Relaxed structures from a DFT study of an adlayer of MeCp on Al/Sc-terminated Al3Sc(111)

They can include metastable forms and reference structures, such as a clean host or a free molecule. Learned potentials proposed many of the starting structures, and made any amorphous part.

A slab (Al84C30H35Sc28), relaxed in rev-vdW-DF2 with the first 56 atoms held:
177
Lattice="15.3199 0 0 -7.66 13.2674 0 0 0 27.5" pbc="T T F"
Sc 0 0 6
Al 7.66 0 6
Al 2.736 0.948 6
Al 10.396 0.948 6
Sc 5.471 1.895 6
Al 13.131 1.895 6
Al 0.547 2.843 6
Al 8.207 2.843 6
Al 3.283 3.791 6
Sc 10.943 3.791 6
Al -1.641 4.738 6
Al 6.019 4.738 6
Sc 1.094 5.686 6
Al 8.754 5.686 6
Al -3.83 6.634 6
Al 3.83 6.634 6
Al -1.094 7.581 6
Sc 6.566 7.581 6
Al 1.641 8.529 6
Al 9.301 8.529 6
Sc -3.283 9.477 6
Al 4.377 9.477 6
Al -0.547 10.424 6
Al 7.113 10.424 6
Al -5.471 11.372 6
Sc 2.189 11.372 6
Al -2.736 12.32 6
Al 4.924 12.32 6
Al 6.019 0.316 8.364
Al 13.678 0.316 8.364
Al 1.094 1.264 8.364
Sc 8.754 1.264 8.364
Al 3.83 2.211 8.364
Al 11.49 2.211 8.364
Sc -1.094 3.159 8.364
Al 6.566 3.159 8.364
Al 1.641 4.107 8.364
Al 9.301 4.107 8.364
Sc 4.377 5.054 8.364
Al 12.037 5.054 8.364
Al -0.547 6.002 8.364
Al 7.113 6.002 8.364
Al 2.189 6.95 8.364
Sc 9.848 6.95 8.364
Al -2.736 7.897 8.364
Al 4.924 7.897 8.364
Sc 0 8.845 8.364
Al 7.66 8.845 8.364
Al -4.924 9.793 8.364
Al 2.736 9.793 8.364
Al -2.189 10.74 8.364
Sc 5.471 10.74 8.364
Al 0.547 11.688 8.364
Al 8.207 11.688 8.364
Sc -4.377 12.636 8.364
Al 3.283 12.636 8.364
Sc 12.038 0.63 10.713
Sc 2.204 2.506 10.734
Sc 7.682 4.447 10.735
Sc -2.179 6.314 10.689
Al 8.255 7.287 10.739
Sc 3.269 8.221 10.726
Al 5.994 9.192 10.735
Sc 8.732 10.107 10.687
Sc -1.074 12.021 10.69
Al 4.403 0.613 10.835
Al -0.545 1.567 10.826
Al 7.101 1.59 10.807
Al 9.857 2.54 10.83
Al 4.943 3.465 10.827
Al 12.565 3.482 10.798
Al 0.028 4.446 10.812
Al 2.728 5.383 10.823
Al 10.421 5.392 10.847
Al 5.434 6.281 10.765
Al -4.362 8.26 10.798
Al -1.67 9.187 10.834
Al 1.047 10.081 10.767
Al -3.83 11.028 10.776
Al 3.859 11.047 10.752
Al 6.568 12.017 10.82
Al -6.042 12.914 10.805
Al 1.635 12.997 10.754
Al 0.532 7.272 10.865
Al 2.729 0.8 13.031
Al -1.623 4.697 13.039
Sc 6.565 7.604 13.018
Sc 2.177 11.374 13.04
Al 13.128 1.976 13.088
Al 8.187 2.765 13.085
Al 0.498 2.869 13.07
Al 3.332 3.866 13.092
Al 8.746 5.848 13.096
Al -3.805 6.838 13.086
Al 1.58 8.622 13.149
Al 7.044 10.374 13.086
Al -5.374 11.287 13.131
Al -2.778 12.127 13.072
Al 0.079 13.263 13.123
Al 10.375 0.919 13.172
Al 6.018 4.793 13.178
Al 3.904 6.624 13.152
Al -1.185 7.715 13.151
Al 4.371 9.489 13.242
Al 4.859 12.247 13.152
Al 9.318 8.56 13.251
Al -0.577 10.435 13.251
Sc 5.43 1.863 13.582
Sc 10.886 3.852 13.571
Sc 1.101 5.735 13.647
Sc 7.624 13.224 13.608
Sc -3.29 9.482 14.4
H 9.367 5.989 15.548
H 3.547 0.14 15.566
C 4.362 0.856 15.619
C 9.993 5.097 15.57
H -1.482 12.806 15.649
C 5.746 0.537 15.672
C 9.526 3.764 15.732
C 11.411 5.072 15.692
H -3.262 5.945 15.71
C 0.761 0.773 15.829
C 14.687 1.039 15.793
H -1.096 2.02 15.817
C 4.233 2.257 15.81
H 8.483 3.473 15.79
H -1.225 5.426 15.82
C -0.154 5.603 15.804
C 0.488 6.871 15.841
C 6.348 13.059 15.824
H 1.555 1.511 15.899
C 6.455 1.743 15.923
H 3.294 2.795 15.912
C 11.798 3.731 15.949
C 0.855 4.605 15.877
H -0.003 7.839 15.886
H 2.659 8.697 15.938
H 7.693 9.869 15.896
C 7.312 12.015 15.925
C -6.728 12.631 15.897
H 5.273 12.907 15.902
H 9.798 0.909 15.997
C 5.527 2.812 16.029
C 10.637 2.916 15.995
H 0.687 3.534 15.956
H 5.236 4.966 15.988
C 2.109 5.265 15.955
C 1.89 6.669 15.961
H 3.914 7.443 16.042
H 5.982 10.319 16.035
H -5.78 12.116 16.023
H 7.523 1.797 16.112
H 3.077 4.798 16.108
H -0.104 10.089 16.126
H 12.808 3.4 16.18
C 7.001 10.607 16.332
H 11.52 0.997 16.426
C 2.894 7.707 16.361
C 10.557 1.515 16.517
C 5.793 4.196 16.544
H 6.856 4.466 16.492
H 10.61 7.573 16.476
C -4.067 8.447 16.506
C -4.502 9.791 16.528
H -5.537 10.115 16.512
C -2.649 8.446 16.591
C -3.353 10.62 16.628
H -2.017 7.565 16.667
C -2.199 9.792 16.686
H -3.346 11.702 16.728
C -0.796 10.248 16.971
H -0.775 11.32 17.211
H 7.069 10.52 17.431
H 2.902 7.808 17.46
H 10.291 1.533 17.589
H 5.487 4.263 17.603
H -0.385 9.706 17.839

A slab (Al84C30H35Sc28), relaxed in rev-vdW-DF2 with the first 56 atoms held:
177
Lattice="15.3199 0 0 -7.66 13.2674 0 0 0 27.5" pbc="T T F"
Sc 0 0 6
Al 7.66 0 6
Al 2.736 0.948 6
Al 10.396 0.948 6
Sc 5.471 1.895 6
Al 13.131 1.895 6
Al 0.547 2.843 6
Al 8.207 2.843 6
Al 3.283 3.791 6
Sc 10.943 3.791 6
Al -1.641 4.738 6
Al 6.019 4.738 6
Sc 1.094 5.686 6
Al 8.754 5.686 6
Al -3.83 6.634 6
Al 3.83 6.634 6
Al -1.094 7.581 6
Sc 6.566 7.581 6
Al 1.641 8.529 6
Al 9.301 8.529 6
Sc -3.283 9.477 6
Al 4.377 9.477 6
Al -0.547 10.424 6
Al 7.113 10.424 6
Al -5.471 11.372 6
Sc 2.189 11.372 6
Al -2.736 12.32 6
Al 4.924 12.32 6
Al 6.019 0.316 8.364
Al 13.678 0.316 8.364
Al 1.094 1.264 8.364
Sc 8.754 1.264 8.364
Al 3.83 2.211 8.364
Al 11.49 2.211 8.364
Sc -1.094 3.159 8.364
Al 6.566 3.159 8.364
Al 1.641 4.107 8.364
Al 9.301 4.107 8.364
Sc 4.377 5.054 8.364
Al 12.037 5.054 8.364
Al -0.547 6.002 8.364
Al 7.113 6.002 8.364
Al 2.189 6.95 8.364
Sc 9.848 6.95 8.364
Al -2.736 7.897 8.364
Al 4.924 7.897 8.364
Sc 0 8.845 8.364
Al 7.66 8.845 8.364
Al -4.924 9.793 8.364
Al 2.736 9.793 8.364
Al -2.189 10.74 8.364
Sc 5.471 10.74 8.364
Al 0.547 11.688 8.364
Al 8.207 11.688 8.364
Sc -4.377 12.636 8.364
Al 3.283 12.636 8.364
Sc 12.02 0.626 10.718
Sc 2.175 2.545 10.685
Al -0.023 4.396 10.743
Sc 7.67 4.43 10.694
Sc -2.192 6.31 10.708
Sc 3.289 8.193 10.729
Sc 8.775 10.141 10.729
Al 3.868 11.041 10.748
Sc -1.077 11.989 10.694
Al 4.392 0.667 10.79
Al -0.548 1.569 10.811
Al 4.929 3.44 10.813
Al 12.568 3.471 10.811
Al 2.792 5.345 10.766
Al 10.404 5.353 10.802
Al 0.536 7.301 10.762
Al 8.174 7.289 10.788
Al -4.367 8.244 10.791
Al 6.019 9.141 10.8
Al -1.648 9.157 10.825
Al 1.084 10.077 10.751
Al -3.786 11.07 10.818
Al 6.573 12.019 10.831
Al -6.022 13 10.81
Al 1.604 13.012 10.78
Al 7.084 1.58 10.87
Al 9.83 2.534 10.864
Al 5.483 6.298 10.865
Sc 1.104 5.677 13.037
Al 8.766 5.76 13.004
Al 11.441 6.704 13.023
Sc 2.179 11.374 13.039
Al -5.38 11.504 13.025
Al 2.864 0.998 13.133
Al 13.162 1.953 13.079
Al 0.533 2.891 13.114
Al 5.967 4.567 13.131
Al -1.557 4.722 13.12
Al 9.292 8.485 13.08
Al 4.359 9.555 13.121
Al -0.456 10.395 13.115
Al 7.037 10.399 13.067
Al 4.858 12.27 13.123
Al -2.689 12.517 13.083
Al 10.331 0.922 13.18
Al 8.111 2.781 13.201
Al 3.775 6.528 13.153
Al -1.028 7.566 13.167
Al 7.648 0.005 13.282
Al 3.303 3.764 13.259
Al 1.642 8.517 13.254
Sc 15.314 0.003 13.593
Sc 10.95 3.834 13.587
Sc -3.258 9.514 13.571
Sc 6.493 7.572 13.655
Sc 5.484 1.883 14.423
H 10.296 6.257 15.617
C -3.924 10.723 15.647
H -4.495 11.646 15.621
C 11.975 4.778 15.696
C 10.627 5.226 15.661
H -2.454 5.405 15.698
C -2.503 10.639 15.697
H -1.816 11.481 15.705
H 6.026 11.453 15.723
C 6.761 12.253 15.724
C 14.125 0.37 15.823
C 9.785 4.093 15.813
H 6.97 5.228 15.759
H 4.444 6.18 15.834
C 6.687 6.277 15.776
C 5.354 6.778 15.803
C -4.442 9.41 15.792
H 8.709 11.162 15.788
C 8.171 12.104 15.755
C 1.078 0.135 15.893
H 13.123 0.779 15.915
H -0.517 3.197 15.888
C 11.949 3.37 15.892
H 8.704 4.116 15.899
C 7.563 7.383 15.916
C -3.34 8.525 15.943
H 9.827 9.145 15.878
C -2.14 9.282 15.93
H 0.026 9.371 15.936
H 2.133 0.363 16.022
C 0.03 1.09 15.96
H 9.185 1.312 15.976
C 10.603 2.94 15.988
H 8.641 7.331 16.016
C 5.4 8.188 15.976
H 3.287 8.641 15.988
C 6.775 8.559 16.011
H 12.82 2.747 16.057
H 4.324 10.081 16.051
H 10.864 0.802 16.227
H 1.191 2.899 16.192
H -3.396 7.465 16.174
H -0.638 7.738 16.166
H 7.15 9.559 16.214
H 0.022 12.782 16.274
C 10.136 1.597 16.448
H 3.12 2.391 16.401
C 0.181 2.517 16.395
C -0.8 8.803 16.393
C 4.235 9.036 16.385
C 4.177 2.164 16.487
C 5.224 3.115 16.536
H 5.104 4.192 16.508
C 4.756 0.873 16.61
C 6.446 2.406 16.69
H -3.438 13.196 16.675
C 6.161 1.016 16.764
H 7.429 2.848 16.833
C -0.534 13.193 17.136
H 9.979 1.609 17.542
H 0.002 2.597 17.482
H -0.727 8.928 17.488
H 4.157 9.045 17.486
H -1.066 12.359 17.615
H 7.869 0.3 17.853

A slab (Al84C30H35Sc28), relaxed in rev-vdW-DF2 with the first 56 atoms held:
177
Lattice="15.3199 0 0 -7.66 13.2674 0 0 0 27.5" pbc="T T F"
Sc 0 0 6
Al 7.66 0 6
Al 2.736 0.948 6
Al 10.396 0.948 6
Sc 5.471 1.895 6
Al 13.131 1.895 6
Al 0.547 2.843 6
Al 8.207 2.843 6
Al 3.283 3.791 6
Sc 10.943 3.791 6
Al -1.641 4.738 6
Al 6.019 4.738 6
Sc 1.094 5.686 6
Al 8.754 5.686 6
Al -3.83 6.634 6
Al 3.83 6.634 6
Al -1.094 7.581 6
Sc 6.566 7.581 6
Al 1.641 8.529 6
Al 9.301 8.529 6
Sc -3.283 9.477 6
Al 4.377 9.477 6
Al -0.547 10.424 6
Al 7.113 10.424 6
Al -5.471 11.372 6
Sc 2.189 11.372 6
Al -2.736 12.32 6
Al 4.924 12.32 6
Al 6.019 0.316 8.364
Al 13.678 0.316 8.364
Al 1.094 1.264 8.364
Sc 8.754 1.264 8.364
Al 3.83 2.211 8.364
Al 11.49 2.211 8.364
Sc -1.094 3.159 8.364
Al 6.566 3.159 8.364
Al 1.641 4.107 8.364
Al 9.301 4.107 8.364
Sc 4.377 5.054 8.364
Al 12.037 5.054 8.364
Al -0.547 6.002 8.364
Al 7.113 6.002 8.364
Al 2.189 6.95 8.364
Sc 9.848 6.95 8.364
Al -2.736 7.897 8.364
Al 4.924 7.897 8.364
Sc 0 8.845 8.364
Al 7.66 8.845 8.364
Al -4.924 9.793 8.364
Al 2.736 9.793 8.364
Al -2.189 10.74 8.364
Sc 5.471 10.74 8.364
Al 0.547 11.688 8.364
Al 8.207 11.688 8.364
Sc -4.377 12.636 8.364
Al 3.283 12.636 8.364
Sc 12.059 0.614 10.681
Al -0.586 1.621 10.734
Sc 2.161 2.544 10.733
Sc 7.644 4.438 10.698
Sc -2.185 6.325 10.677
Al 5.429 6.29 10.749
Al 8.24 7.237 10.736
Sc 3.271 8.226 10.718
Al 6.021 9.192 10.745
Sc -1.076 12.041 10.717
Al 6.558 11.966 10.742
Al -5.979 12.961 10.738
Al 4.381 0.657 10.833
Al 7.125 1.622 10.831
Al 9.885 2.543 10.777
Al 4.932 3.46 10.799
Al 12.55 3.47 10.804
Al -0.024 4.442 10.847
Al 10.4 5.33 10.841
Al 2.72 5.38 10.828
Al 0.533 7.251 10.817
Al -1.668 9.176 10.821
Sc 8.776 10.094 10.757
Al -3.82 11.054 10.817
Al 3.822 11.057 10.815
Al 1.695 12.948 10.796
Al -4.361 8.195 10.862
Al 1.082 10.12 10.856
Sc 15.302 0.015 13.01
Al 7.803 0.07 13.014
Sc 6.564 7.57 13.018
Al 10.439 1.079 13.131
Al 0.416 2.776 13.091
Al 8.428 2.923 13.074
Al 3.377 3.822 13.077
Al -1.799 4.67 13.099
Al 5.991 4.814 13.123
Al -1.133 7.639 13.11
Al 9.225 8.39 13.098
Al 1.547 8.492 13.081
Al 4.486 9.471 13.135
Al -0.633 10.388 13.13
Al -5.503 11.524 13.103
Al -2.789 12.336 13.095
Al 5.006 12.302 13.084
Al 2.702 0.948 13.181
Al 13.103 1.903 13.246
Al 11.472 6.485 13.156
Al 3.87 6.644 13.158
Al 8.776 5.666 13.27
Al 7.115 10.421 13.258
Sc 5.54 1.897 13.577
Sc 1.093 5.633 13.598
Sc -3.458 9.498 13.615
Sc 2.238 11.358 13.578
Sc 10.984 3.784 14.435
H 8.013 1.186 15.526
H 9.215 8.52 15.478
C -5.114 8.975 15.462
C 6.976 1.499 15.597
H -0.144 3.362 15.561
C 0.428 4.287 15.61
C -4.859 10.379 15.57
H -5.625 11.153 15.594
C 6.509 2.839 15.687
H 2.516 3.519 15.704
H 7.125 3.736 15.686
C 1.845 4.373 15.7
H 0.981 9.348 15.712
C 1.602 10.235 15.722
C 5.857 0.64 15.77
C -0.1 5.595 15.791
H -1.154 5.856 15.845
C -3.899 8.294 15.781
H 3.683 9.406 15.829
C 3.022 10.269 15.763
C 1.132 11.571 15.8
H -1.755 12.824 15.829
C 5.111 2.789 15.942
H 4.378 5.85 15.855
H -3.791 7.219 15.862
C 3.44 11.624 15.908
H 0.093 11.879 15.87
C 2.264 12.423 15.9
H 5.105 13.031 15.937
C 4.701 1.433 16.015
C 2.204 5.722 15.983
C 1 6.467 16.013
C -3.5 10.537 15.956
H 5.574 11.322 16.019
H -4.547 13.23 16.042
H 9.891 0.229 16.059
H -1.019 8.237 16.102
C -2.913 9.256 16.113
H 4.491 3.654 16.153
H -3.023 11.476 16.212
H 8.366 5.585 16.294
H 0.942 7.516 16.283
C 4.812 12.049 16.337
H 2.561 1.611 16.365
C 3.392 0.91 16.524
H 11.464 1.426 16.459
C 11.277 2.492 16.52
H 13.346 3.327 16.512
C 12.274 3.493 16.542
C 3.535 6.214 16.462
H 3.576 7.312 16.456
C 10.013 3.13 16.628
H 9.047 2.637 16.7
C 10.222 4.533 16.742
C 11.624 4.747 16.677
C -1.575 8.966 16.707
H -3.192 5.701 16.808
H -0.969 9.877 16.794
C 9.171 5.561 17.048
H 9.602 6.569 17.101
H 4.847 12.112 17.439
H 3.704 5.882 17.502
H 3.462 0.725 17.611
H -1.69 8.541 17.719
H 8.702 5.348 18.023

A slab (Al84C36H42Sc28), relaxed in rev-vdW-DF2 with the first 56 atoms held:
190
Lattice="15.3199 0 0 -7.66 13.2674 0 0 0 27.5" pbc="T T F"
Sc 0 0 6
Al 7.66 0 6
Al 2.736 0.948 6
Al 10.396 0.948 6
Sc 5.471 1.895 6
Al 13.131 1.895 6
Al 0.547 2.843 6
Al 8.207 2.843 6
Al 3.283 3.791 6
Sc 10.943 3.791 6
Al -1.641 4.738 6
Al 6.019 4.738 6
Sc 1.094 5.686 6
Al 8.754 5.686 6
Al -3.83 6.634 6
Al 3.83 6.634 6
Al -1.094 7.581 6
Sc 6.566 7.581 6
Al 1.641 8.529 6
Al 9.301 8.529 6
Sc -3.283 9.477 6
Al 4.377 9.477 6
Al -0.547 10.424 6
Al 7.113 10.424 6
Al -5.471 11.372 6
Sc 2.189 11.372 6
Al -2.736 12.32 6
Al 4.924 12.32 6
Al 6.019 0.316 8.364
Al 13.678 0.316 8.364
Al 1.094 1.264 8.364
Sc 8.754 1.264 8.364
Al 3.83 2.211 8.364
Al 11.49 2.211 8.364
Sc -1.094 3.159 8.364
Al 6.566 3.159 8.364
Al 1.641 4.107 8.364
Al 9.301 4.107 8.364
Sc 4.377 5.054 8.364
Al 12.037 5.054 8.364
Al -0.547 6.002 8.364
Al 7.113 6.002 8.364
Al 2.189 6.95 8.364
Sc 9.848 6.95 8.364
Al -2.736 7.897 8.364
Al 4.924 7.897 8.364
Sc 0 8.845 8.364
Al 7.66 8.845 8.364
Al -4.924 9.793 8.364
Al 2.736 9.793 8.364
Al -2.189 10.74 8.364
Sc 5.471 10.74 8.364
Al 0.547 11.688 8.364
Al 8.207 11.688 8.364
Sc -4.377 12.636 8.364
Al 3.283 12.636 8.364
Sc 12.057 0.604 10.7
Sc 2.165 2.549 10.716
Sc 7.642 4.436 10.7
Sc -2.176 6.323 10.679
Al 5.433 6.303 10.728
Al 8.24 7.231 10.729
Sc 3.282 8.215 10.696
Sc 8.782 10.088 10.742
Sc -1.072 12.033 10.723
Al 4.373 0.666 10.841
Al -0.568 1.54 10.79
Al 7.11 1.629 10.801
Al 9.889 2.539 10.768
Al 4.925 3.468 10.8
Al 12.556 3.474 10.753
Al -0.024 4.434 10.841
Al 10.4 5.331 10.843
Al 2.713 5.382 10.806
Al 0.549 7.263 10.825
Al -4.358 8.183 10.839
Al -1.67 9.169 10.785
Al 6.004 9.209 10.753
Al 1.095 10.103 10.844
Al 3.797 11.043 10.792
Al -3.818 11.074 10.833
Al 6.59 12 10.845
Al -6.041 12.99 10.803
Al 1.689 12.951 10.824
Al 7.747 0.141 13.002
Al 0.418 2.773 13.026
Sc 6.552 7.574 13.005
Al 13.022 2.033 13.092
Al 8.463 2.942 13.061
Al 3.332 3.843 13.066
Al -1.843 4.677 13.075
Al 5.979 4.851 13.069
Al -1.115 7.643 13.074
Al 9.236 8.388 13.082
Al 1.59 8.507 13.125
Al -0.612 10.357 13.067
Al 7.081 10.351 13.139
Al -5.486 11.52 13.053
Al 4.865 12.202 13.051
Al -2.744 12.409 13.11
Al 2.729 0.945 13.185
Al 10.453 1.115 13.16
Al 11.462 6.489 13.16
Al 3.852 6.638 13.153
Al 4.401 9.46 13.177
Al 8.771 5.67 13.277
Sc -3.403 9.504 13.505
Sc 5.544 1.991 13.595
Sc 1.058 5.639 13.567
Sc 2.113 11.38 13.65
Sc 7.559 13.227 13.729
Sc 10.943 3.865 14.563
H 9.294 8.794 15.428
C -4.997 9.151 15.389
C -4.601 10.526 15.431
H 8.136 2.057 15.477
H -0.455 3.532 15.458
H 6.782 4.356 15.499
H -5.279 11.376 15.453
H 13.189 1.495 15.619
C 7.059 2.138 15.57
C 6.336 3.362 15.554
C 0.206 4.386 15.557
H -0.452 11.244 15.595
H 5.138 12.104 15.632
H 8.601 0.299 15.723
C 13.966 0.743 15.723
H 2.223 3.447 15.726
C 1.623 4.354 15.704
C -0.222 5.729 15.706
H -1.253 6.07 15.711
C -3.855 8.37 15.733
C 0.628 11.349 15.666
C 1.352 12.568 15.724
C 6.094 12.603 15.72
H 4.254 5.804 15.825
H -0.724 8.633 15.828
C -3.225 10.566 15.804
C 6.149 1.09 15.877
C 4.982 3.055 15.861
H -3.856 7.295 15.867
H 4.701 9.717 15.925
H 7.102 9.789 15.859
C 1.556 10.298 15.901
C 0.016 0.969 16.023
H 4.194 3.779 16.019
C 2.075 5.677 15.989
C 0.933 6.509 15.968
C -2.778 9.238 16.026
H 1.318 9.248 16.005
H -2.655 11.465 16.023
C 2.711 12.259 15.982
H 6.406 0.049 16.052
C 4.868 1.663 16.083
H 9.003 6.525 16.078
C 2.836 10.851 16.136
C 7.31 11.956 16.078
H 0.498 1.927 16.184
H 0.945 7.557 16.236
C -7.039 12.973 16.231
H 3.486 12.993 16.174
H 2.743 1.412 16.299
H -3.985 13.173 16.387
C 3.421 6.128 16.468
H 3.46 7.224 16.505
C -1.466 8.831 16.613
C 7.453 10.55 16.578
H -6.029 12.812 16.586
C 3.681 0.969 16.655
H 13.206 3.336 16.731
C 12.156 3.607 16.712
C 11.65 4.933 16.74
C 4.004 10.095 16.694
H 11.096 1.637 16.804
C 11.052 2.721 16.757
C 9.873 3.509 16.819
C 10.231 4.881 16.823
H -3.056 5.826 16.803
H 8.494 10.329 16.839
H 8.859 3.142 16.949
C 9.275 6.022 17.022
H -1.574 7.915 17.212
H 3.648 9.226 17.267
H -1.064 9.618 17.266
H 4.58 10.73 17.381
H 3.616 5.747 17.486
H 8.339 5.656 17.472
H 6.855 10.425 17.496
H 9.699 6.784 17.694
H 3.688 1.039 17.757

A slab (Al84C36H42Sc28), relaxed in rev-vdW-DF2 with the first 56 atoms held:
190
Lattice="15.3199 0 0 -7.66 13.2674 0 0 0 27.5" pbc="T T F"
Sc 0 0 6
Al 7.66 0 6
Al 2.736 0.948 6
Al 10.396 0.948 6
Sc 5.471 1.895 6
Al 13.131 1.895 6
Al 0.547 2.843 6
Al 8.207 2.843 6
Al 3.283 3.791 6
Sc 10.943 3.791 6
Al -1.641 4.738 6
Al 6.019 4.738 6
Sc 1.094 5.686 6
Al 8.754 5.686 6
Al -3.83 6.634 6
Al 3.83 6.634 6
Al -1.094 7.581 6
Sc 6.566 7.581 6
Al 1.641 8.529 6
Al 9.301 8.529 6
Sc -3.283 9.477 6
Al 4.377 9.477 6
Al -0.547 10.424 6
Al 7.113 10.424 6
Al -5.471 11.372 6
Sc 2.189 11.372 6
Al -2.736 12.32 6
Al 4.924 12.32 6
Al 6.019 0.316 8.364
Al 13.678 0.316 8.364
Al 1.094 1.264 8.364
Sc 8.754 1.264 8.364
Al 3.83 2.211 8.364
Al 11.49 2.211 8.364
Sc -1.094 3.159 8.364
Al 6.566 3.159 8.364
Al 1.641 4.107 8.364
Al 9.301 4.107 8.364
Sc 4.377 5.054 8.364
Al 12.037 5.054 8.364
Al -0.547 6.002 8.364
Al 7.113 6.002 8.364
Al 2.189 6.95 8.364
Sc 9.848 6.95 8.364
Al -2.736 7.897 8.364
Al 4.924 7.897 8.364
Sc 0 8.845 8.364
Al 7.66 8.845 8.364
Al -4.924 9.793 8.364
Al 2.736 9.793 8.364
Al -2.189 10.74 8.364
Sc 5.471 10.74 8.364
Al 0.547 11.688 8.364
Al 8.207 11.688 8.364
Sc -4.377 12.636 8.364
Al 3.283 12.636 8.364
Sc 12.006 0.627 10.7
Al 7.085 1.605 10.737
Sc 2.189 2.503 10.712
Sc 7.682 4.472 10.705
Sc -2.177 6.301 10.693
Al 8.245 7.307 10.743
Sc 3.275 8.202 10.715
Al 5.993 9.203 10.75
Sc 8.748 10.132 10.71
Sc -1.066 11.996 10.673
Al 4.447 0.627 10.784
Al -0.553 1.536 10.794
Al 9.828 2.568 10.807
Al 12.543 3.454 10.776
Al 0.02 4.443 10.79
Al 5.432 6.263 10.786
Al 0.537 7.258 10.835
Al -4.362 8.261 10.842
Al -1.671 9.167 10.755
Al 1.089 10.119 10.835
Al -3.777 11.047 10.8
Al 3.821 11.055 10.833
Al 6.57 12.015 10.813
Al 1.622 12.941 10.834
Al 4.943 3.453 10.887
Al 2.743 5.344 10.862
Al 10.417 5.4 10.851
Al -5.961 12.936 10.893
Al 7.493 0.154 13.05
Al 10.301 1.019 13.04
Al 0.472 2.846 12.976
Al -1.71 4.634 12.999
Sc 6.553 7.601 13.041
Al 3.014 1 13.076
Al 13.14 1.893 13.109
Al 8.013 2.799 13.068
Al 8.718 5.85 13.065
Al -3.812 6.801 13.142
Al -1.221 7.717 13.081
Al 1.555 8.552 13.088
Al -0.719 10.358 13.086
Al 7.041 10.392 13.107
Al -5.256 11.237 13.109
Al 4.967 12.294 13.118
Al 3.376 3.765 13.224
Al 3.868 6.605 13.184
Al 4.404 9.478 13.166
Al 6.013 4.747 13.27
Al 9.331 8.566 13.276
Al -2.71 12.305 13.284
Sc 1.016 5.678 13.542
Sc 2.131 11.412 13.547
Sc -7.545 13.249 13.525
Sc 10.863 3.83 13.561
Sc 5.491 1.973 14.47
Sc -3.315 9.424 14.526
H 2.156 1.669 15.42
H 8.27 4.293 15.403
C 1.384 0.904 15.488
H -0.876 3.949 15.541
C 9.345 4.155 15.503
C -0.433 6.133 15.542
H 10.112 6.257 15.543
H -1.418 6.582 15.452
H -5.072 12.29 15.48
C -6.047 12.767 15.531
H 8.39 0.254 15.553
C -0.139 4.745 15.585
C 10.315 5.192 15.592
C 1.314 12.607 15.601
H -0.272 11.034 15.664
C 0.783 11.294 15.667
C 2.728 12.519 15.748
H 11.075 0.089 15.832
C 0.013 1.122 15.767
C 10.009 2.924 15.776
C 1.253 4.602 15.831
C 0.777 6.833 15.783
H 8.712 10.077 15.793
H 5.21 11.071 15.844
C 8.049 12.115 15.848
H 12.71 1.509 15.916
H 9.541 1.952 15.876
H -0.456 2.087 15.889
C 11.562 4.593 15.91
H 0.854 7.906 15.898
C 1.874 10.404 15.875
H 1.772 3.663 15.996
C 1.822 5.899 15.982
H 6.967 10.234 16.044
C 3.069 11.154 15.957
C 7.058 13.128 15.966
C 11.366 3.198 16.067
H -2.83 5.113 16.126
H 3.944 5.527 16.056
H 1.824 9.341 16.076
H 6.149 5.215 16.23
H 3.499 7.235 16.23
H 4.453 9.538 16.303
C 7.938 10.688 16.276
H 6.028 12.963 16.267
C 4.387 10.631 16.419
C 3.195 6.208 16.482
H 9.055 7.986 16.457
H -0.939 8.975 16.498
H 3.782 0.455 16.61
C 5.985 0.822 16.592
C 4.611 1.156 16.613
C -2.007 9.155 16.586
H -1.249 13.092 16.56
C 6.726 2.027 16.678
C 12.338 2.231 16.658
C 4.511 2.572 16.707
C -3.015 8.161 16.709
C -2.644 10.418 16.668
H -2.164 11.39 16.653
H 7.803 2.115 16.77
H 3.591 3.142 16.812
C 5.823 3.117 16.773
H -2.857 7.089 16.778
C -4.035 10.195 16.835
C -4.27 8.795 16.888
H -4.778 10.966 17.011
H 13.203 2.755 17.089
C 6.208 4.533 17.096
C 9.775 8.104 17.286
H 8.084 10.616 17.368
H 11.864 1.659 17.472
H 7.24 4.571 17.472
H 4.547 10.87 17.485
H 3.232 6.106 17.581
H 9.991 7.102 17.679
H 5.553 4.941 17.88
H 9.265 8.671 18.078
